Relaxed structures from a DFT study of gaseous MnCl(CO)4; name: tetracarbonylchloromanganese

They can include metastable forms and fragments. An ion may have rearranged or come apart. Learned potentials proposed many of the starting structures.

The neutral form of MnCl(CO)4 (4 C, 1 Cl, 1 Mn and 4 O atoms, singlet), relaxed in ωB97X-D3(BJ):
10
pbc="F F F"
Mn -0.286 -0.083 -0.24
Cl -1.943 -0.534 -1.655
C 0.848 -1.001 -1.447
O 1.513 -1.55 -2.175
C 0.886 1.292 -0.068
O 1.604 2.171 0.007
C -1.582 0.79 0.831
O -2.363 1.308 1.459
C 0.445 -0.92 1.197
O 0.878 -1.472 2.091

The cation of MnCl(CO)4 (4 C, 1 Cl, 1 Mn and 4 O atoms, charge +1, sextet), relaxed in ωB97X-D3(BJ):
10
pbc="F F F"
Mn -0.237 -0.086 -0.184
Cl -1.902 -0.697 -1.455
C 1.48 -1.141 -1.569
O 2.083 -1.683 -2.336
C 0.743 1.992 -0.712
O 1.146 2.981 -1.033
C -1.637 1.095 1.439
O -2.447 1.57 2.042
C 0.297 -1.623 1.518
O 0.474 -2.407 2.291

The anion of MnCl(CO)4 (4 C, 1 Cl, 1 Mn and 4 O atoms, charge -1, doublet), relaxed in ωB97X-D3(BJ):
10
pbc="F F F"
Mn -0.275 -0.086 -0.191
Cl -2.144 -0.731 -1.464
C 0.78 -0.747 -1.553
O 1.448 -1.153 -2.39
C 0.661 1.441 -0.151
O 1.303 2.402 -0.083
C -1.456 0.55 1.076
O -2.176 0.948 1.873
C 0.622 -1.03 1.04
O 1.237 -1.593 1.843
